Relaxed point defects in Zr6O2N (Pnnm)

Each is one defect in a periodic cell, named by the atoms that it adds and removes. Nearby atoms may have rearranged, and its site needn't be the most stable one. Unless it was free, the lattice is the bulk crystal's, which may come from another functional.

One interstitial Zn atom (N8O16ZnZr48), relaxed in LDA with the lattice free:
73
Lattice="-10.2338 -5.5983 0 -10.2291 -16.8039 0 -20.4701 -5.5938 9.6984" pbc="T T T"
Zr -19.174 -21.435 0.045
Zr -16.623 -17.77 0.023
N -10.225 -14.011 0.006
N -10.227 -8.409 0.007
Zr -3.827 -4.65 0.023
N -5.111 -2.808 0.03
Zr -1.277 -0.985 0.046
Zr -21.72 -20.508 1.631
Zr -19.196 -18.732 1.61
O -15.326 -16.803 1.605
Zr -16.58 -14.894 1.606
Zr -14.103 -13.124 1.605
O -15.358 -11.215 1.604
O -10.226 -11.211 1.577
Zr -11.491 -9.287 1.61
Zr -14.089 -7.498 1.635
Zr -8.965 -7.51 1.631
O -10.228 -5.607 1.61
Zr -6.368 -3.717 1.635
Zr -21.881 -17.721 3.072
Zr -19.038 -15.894 3.07
Zr -24.272 -21.496 3.215
Zr -16.618 -17.717 3.225
Zr -16.648 -12.12 3.214
Zr -14.067 -10.302 3.225
O -12.828 -8.383 3.215
Zr -11.525 -6.478 3.236
Zr -8.931 -4.736 3.236
O -7.628 -2.833 3.214
O -23.049 -19.607 3.254
O -17.871 -14.01 3.256
N -28.081 -22.423 4.856
Zr -26.852 -20.591 4.856
Zr -24.3 -18.625 4.856
N -23.075 -16.793 4.856
Zn -20.455 -16.808 4.856
Zr -21.915 -14.821 4.856
Zr -19.17 -13.054 4.856
N -17.903 -11.247 4.856
Zr -16.627 -9.415 4.856
Zr -19.006 -7.593 4.856
Zr -14.06 -7.399 4.856
N -12.786 -5.565 4.856
Zr -11.519 -3.759 4.856
O -33.282 -25.205 6.458
O -28.105 -19.609 6.456
Zr -26.882 -17.719 6.498
Zr -24.301 -15.9 6.487
O -23.062 -13.981 6.497
Zr -21.759 -12.077 6.476
Zr -24.276 -10.291 6.497
Zr -19.165 -10.335 6.476
O -17.862 -8.431 6.498
Zr -16.623 -6.511 6.487
Zr -32.115 -23.32 6.64
Zr -29.272 -21.493 6.642
Zr -34.571 -24.321 8.107
O -30.694 -22.407 8.135
Zr -31.958 -20.484 8.102
Zr -26.814 -20.492 8.106
Zr -29.433 -18.707 8.081
O -30.696 -16.804 8.102
O -25.592 -16.813 8.108
Zr -26.835 -14.913 8.077
Zr -24.322 -13.096 8.077
O -25.564 -11.196 8.108
Zr -21.725 -9.302 8.081
Zr -19.201 -7.527 8.102
Zr -34.529 -21.445 9.689
Zr -31.978 -17.78 9.666
Zr -29.413 -15.827 9.667
N -25.578 -14.005 9.682
Zr -26.862 -12.163 9.689
